Relaxed structures: PdGa with Al on 5 of 12 Ga sites

The cell and atoms relaxed within their starting symmetry. The learned potential PET-MAD chose the sites of any additives.

The crystal (Al5Ga7Pd12), relaxed in r2SCAN:
24
Lattice="6.9071 0.0026 -0.0023 -3.4513 5.9829 0.0014 -0.0028 0.0004 8.4621" pbc="T T T"
Pd 3.468 3.984 0.171
Ga -1.713 5.732 0.948
Al 4.106 1.623 0.965
Ga 1.091 4.618 0.975
Pd 6.166 0.429 1.832
Pd 1.733 2.139 1.808
Pd -1.002 3.399 1.825
Ga 3.461 3.968 2.732
Pd 3.455 0.02 3.001
Ga 1.079 0.638 3.807
Al 5.177 1.754 3.798
Ga 0.636 3.625 3.805
Pd 2.751 2.407 4.648
Pd 2.45 5.422 4.64
Pd -1.733 4.157 4.662
Al 3.456 0.01 5.545
Pd -0.014 1.988 5.837
Al 4.525 2.612 6.609
Ga 1.737 3.744 6.605
Al -2.803 5.603 6.608
Pd 5.17 0.167 7.449
Pd 2.453 1.414 7.449
Pd -0.738 4.412 7.435
Ga -0.024 1.983 8.378
